Relaxed structures from a DFT study of interstitial H in amorphous In-Ga-Zn oxide (In:Ga:Zn = 3:1:2)

They can include metastable forms and reference structures, such as a clean host or a free molecule. Learned potentials proposed many of the starting structures, and made any amorphous part.

A periodic cell (Ga12HIn36O96Zn24, charge -1), relaxed in r2SCAN:
169
Lattice="13.0442 0 0 0 13.0442 0 0 0 13.0442" pbc="T T T"
O 11.725 9.989 0.019
O 3.327 0.07 0.193
O 8.904 9.66 0.203
O 5.929 1.503 0.29
O 8.901 1.718 0.594
O 1.195 7.867 0.584
In 2.192 11.323 0.564
In 7.577 0.165 0.904
Ga 12.184 1.305 0.895
O 0.91 1.702 0.97
O 9.63 4.22 0.976
O 8.214 6.906 0.976
In 10.312 11.233 1.101
O 6.335 4.457 1.234
O 3.672 5.625 1.211
Ga 7.902 8.64 1.349
O 6.045 8.966 1.429
O 11.867 12.645 1.392
O 3.467 2.452 1.551
Zn 5.266 7.025 1.631
O 4.181 11.278 1.608
In 10.045 6.092 1.744
In 12.753 8.974 1.664
In 4.536 0.56 1.896
Ga 9.504 2.712 2.035
Zn 4.47 4.035 2.102
In 2.198 6.847 2.112
O 1.064 10.657 2.148
O 8.707 11.998 2.139
O 11.322 2.278 2.315
O 11.169 7.701 2.368
O 11.275 10.299 2.748
O 6.371 0.223 2.759
In 1.911 1.804 2.834
O 3.765 8.058 2.872
In 4.578 9.932 3.034
O 11.567 5.089 3.114
O 8.361 9.108 3.054
In 7.223 4.726 3.312
O 0.772 7.849 3.305
In 12.612 11.81 3.262
O 8.3 2.812 3.366
O 0.914 3.449 3.54
Ga 12.098 3.434 3.542
O 5.897 6.538 3.47
O 8.816 6.026 3.596
O 5.511 3.47 3.651
O 2.792 5.599 3.806
Zn 10.166 9.099 3.823
O 0.949 0.236 3.928
O 3.574 0.805 3.892
In 7.802 11.449 3.865
In 12.207 6.759 4.085
In 6.775 1.658 4.264
In 6.984 8.135 4.284
O 6.152 10.249 4.313
Zn 2.57 12.276 4.431
Zn 1.701 9.163 4.477
O 3.212 10.507 4.58
O 11.455 12.76 4.747
Ga 1.759 4.493 4.83
In 4.037 6.966 4.848
H 12.391 9.523 4.904
O 0.077 10.197 4.964
O 7.872 0.054 5.159
O 11.287 8.232 5.151
O 9.19 10.475 5.207
O 11.904 2.953 5.314
Zn 4.9 4.007 5.396
Zn 8.902 5.865 5.549
O 7.471 4.489 5.644
In 12.654 1.07 5.743
O 2.965 3.432 5.692
O 0.41 5.529 5.675
O 2.503 8.028 5.815
O 5.352 8.306 5.872
O 5.62 2.158 6.017
O 7.982 7.664 5.998
In 3.547 1.486 6.215
In 10.29 12.034 6.241
In 4.539 10.245 6.31
O 4.822 5.656 6.416
Zn 12.038 4.428 6.593
O 1.443 0.816 6.694
O 10.535 5.792 6.674
O 3.674 12.313 6.672
Zn 1.222 7.03 6.83
In 8.214 9.634 6.937
Zn 11.107 7.737 6.999
Zn 0.289 10.155 6.99
Zn 7.396 12.613 6.968
O 6.353 11.001 7.176
O 11.042 0.814 7.276
In 7.128 3.219 7.253
Ga 1.79 12.037 7.267
In 6.333 7.005 7.379
O 12.936 8.294 7.582
O 11.791 11.191 7.681
O 7.802 1.256 7.782
O 9.033 11.47 7.807
Zn 10.113 2.255 8.012
O 9.787 8.654 8.033
Zn 3.939 5.367 8.131
Ga 9.893 5.172 8.349
O 8.086 6.13 8.277
O 3.821 1.571 8.352
O 11.488 3.862 8.383
O 2.218 6.48 8.389
O 4.022 9.826 8.379
O 8.869 3.617 8.464
O 7.136 8.704 8.579
Zn 4.08 12.745 8.638
Zn 12.092 12.831 8.705
O 5.988 4.094 8.783
Zn 3.282 8.072 8.868
O 3.05 3.989 9.123
O 4.953 6.956 9.085
In 10.446 10.353 9.132
O 2.08 12.445 9.083
O 12.986 1.289 9.34
In 5.926 10.369 9.251
Ga 8.656 7.666 9.402
In 1.947 1.734 9.473
Zn 0.115 8.13 9.53
O 10.252 6.483 9.641
In 7.753 0.745 9.751
Zn 7.349 4.979 9.843
In 4.668 2.956 9.942
O 7.388 11.789 9.958
In 1.674 5.243 10.105
O 1.885 8.86 10.134
In 12.152 2.885 10.288
O 4.508 11.807 10.273
O 12.998 6.379 10.414
O 11.868 9.316 10.399
In 2.559 10.831 10.392
O 11.243 12.05 10.384
O 9.508 1.55 10.51
O 9.123 9.291 10.531
O 6.089 1.539 10.584
Zn 5.864 7.543 10.744
O 1.034 3.352 10.766
O 7.646 6.712 10.797
O 3.298 1.632 11.105
Ga 11.34 5.96 11.056
O 10.918 4.191 11.217
O 6.138 9.458 11.223
Ga 10.441 0.251 11.485
O 2.816 6.342 11.469
Zn 12.548 10.84 11.457
In 7.939 10.722 11.639
O 7.584 4.036 11.74
In 4.915 0.26 11.757
O 1.171 11.593 11.799
O 4.769 3.957 11.885
Zn 2.109 8.112 11.97
In 10.479 8.667 12.022
O 11.484 1.595 12.239
In 9.445 3.139 12.164
O 3.219 9.847 12.346
Ga 4.127 5.582 12.441
O 9.281 12.248 12.448
Zn 7.375 5.915 12.645
O 5.505 6.807 12.61
O 10.824 6.765 12.61
O 6.378 11.871 12.746
Zn 2.434 1.867 12.821
Ga 6.229 3.277 12.85
In 5.152 10.138 12.967

A periodic cell (Ga12HIn36O96Zn24, charge -1), relaxed in HSE06:
169
Lattice="13.0442 0 0 0 13.0442 0 0 0 13.0442" pbc="T T T"
O 11.707 9.983 0.027
O 3.337 0.057 0.21
O 8.895 9.651 0.193
O 5.93 1.507 0.257
O 8.877 1.722 0.612
O 1.215 7.882 0.598
In 2.213 11.304 0.568
In 7.563 0.167 0.907
Ga 12.161 1.3 0.906
O 0.889 1.689 0.984
O 9.658 4.209 0.98
O 8.236 6.9 0.968
In 10.294 11.224 1.108
O 3.688 5.651 1.219
O 6.325 4.446 1.259
Ga 7.909 8.629 1.349
O 6.053 8.956 1.418
O 11.829 12.645 1.409
O 3.454 2.45 1.562
Zn 5.289 7.017 1.634
O 4.188 11.261 1.609
In 12.755 8.97 1.654
In 10.043 6.077 1.759
In 4.527 0.571 1.895
Ga 9.49 2.712 2.047
Zn 4.462 4.036 2.108
In 2.22 6.871 2.119
O 1.051 10.662 2.125
O 8.664 11.961 2.125
O 11.309 2.278 2.326
O 11.188 7.68 2.344
O 6.356 0.27 2.736
O 11.275 10.289 2.737
In 1.896 1.793 2.833
O 3.771 8.075 2.897
In 4.576 9.941 3.045
O 11.591 5.09 3.117
O 8.369 9.065 3.056
In 12.605 11.8 3.244
In 7.212 4.719 3.324
O 0.78 7.853 3.295
O 8.28 2.808 3.369
O 0.924 3.442 3.538
Ga 12.109 3.433 3.532
O 5.912 6.557 3.481
O 8.83 5.965 3.587
O 5.502 3.481 3.668
O 2.797 5.615 3.81
Zn 10.171 9.086 3.813
O 0.928 0.226 3.904
O 3.55 0.802 3.863
In 7.811 11.466 3.879
In 12.225 6.765 4.059
In 6.741 1.676 4.262
In 6.964 8.166 4.289
O 6.169 10.258 4.281
Zn 2.557 12.291 4.445
Zn 1.714 9.165 4.482
O 3.232 10.526 4.598
Ga 1.765 4.498 4.818
O 11.463 12.719 4.753
In 4.04 6.979 4.857
H 12.407 9.507 4.899
O 0.082 10.183 4.964
O 7.808 0.07 5.139
O 11.298 8.216 5.133
O 9.181 10.485 5.211
O 11.918 2.932 5.297
Zn 4.898 4.018 5.418
Zn 8.874 5.855 5.544
O 7.455 4.462 5.649
In 12.646 1.05 5.719
O 2.96 3.44 5.695
O 0.415 5.524 5.664
O 2.498 8.015 5.808
O 5.344 8.336 5.867
O 5.595 2.159 6.032
O 7.967 7.679 5.987
In 3.522 1.511 6.25
In 4.555 10.276 6.321
In 10.347 11.975 6.259
O 4.835 5.686 6.419
O 1.433 0.783 6.647
Zn 12.028 4.426 6.556
O 10.525 5.784 6.657
O 3.689 12.344 6.696
Zn 1.222 7.022 6.83
In 8.223 9.636 6.941
Zn 11.108 7.729 6.983
Zn 0.301 10.134 6.992
Zn 7.436 12.612 6.958
O 6.373 11.004 7.174
O 11.051 0.793 7.258
In 7.118 3.209 7.259
Ga 1.806 12.033 7.276
In 6.335 7.04 7.376
O 12.931 8.279 7.586
O 11.803 11.17 7.703
O 7.819 1.256 7.792
O 9.058 11.455 7.8
Zn 10.092 2.24 7.953
O 9.792 8.654 8.027
Zn 3.961 5.421 8.146
O 11.476 3.845 8.345
Ga 9.887 5.166 8.322
O 8.078 6.139 8.257
O 3.734 1.598 8.38
O 8.871 3.617 8.43
O 2.22 6.512 8.398
O 4.05 9.849 8.37
O 7.151 8.719 8.576
Zn 4.064 12.776 8.662
Zn 12.064 12.829 8.72
O 6.009 4.058 8.804
Zn 3.287 8.104 8.86
O 4.971 6.998 9.076
In 10.456 10.333 9.142
O 2.067 12.44 9.1
O 3.109 4.069 9.167
In 5.939 10.382 9.249
O 12.962 1.278 9.374
Ga 8.664 7.66 9.386
In 1.916 1.689 9.537
Zn 0.126 8.131 9.538
O 10.247 6.462 9.62
In 7.734 0.748 9.755
Zn 7.36 4.974 9.83
In 4.649 2.967 9.96
O 7.397 11.791 9.957
In 1.692 5.269 10.105
O 1.898 8.88 10.143
In 12.146 2.926 10.222
O 4.498 11.814 10.281
O 12.994 6.364 10.397
O 11.871 9.315 10.408
In 2.565 10.84 10.412
O 11.225 12.045 10.398
O 6.028 1.493 10.518
O 9.465 1.535 10.543
O 9.133 9.289 10.531
O 1.023 3.371 10.684
Zn 5.888 7.559 10.746
O 7.657 6.706 10.775
Ga 11.335 5.954 11.039
O 3.278 1.638 11.136
O 10.915 4.18 11.2
O 6.145 9.477 11.22
Ga 10.424 0.249 11.495
O 2.814 6.338 11.498
Zn 12.536 10.846 11.476
In 7.946 10.726 11.635
In 4.906 0.263 11.764
O 7.605 4.026 11.761
O 1.179 11.562 11.819
O 4.781 3.958 11.9
Zn 2.135 8.12 11.98
In 10.477 8.668 12.022
In 9.466 3.124 12.18
O 11.451 1.592 12.262
Ga 4.141 5.583 12.448
O 3.249 9.854 12.353
O 9.279 12.236 12.46
Zn 7.404 5.923 12.622
O 5.526 6.794 12.597
O 10.822 6.77 12.578
O 6.379 11.878 12.74
Zn 2.436 1.856 12.861
Ga 6.241 3.289 12.866
In 5.174 10.146 12.975
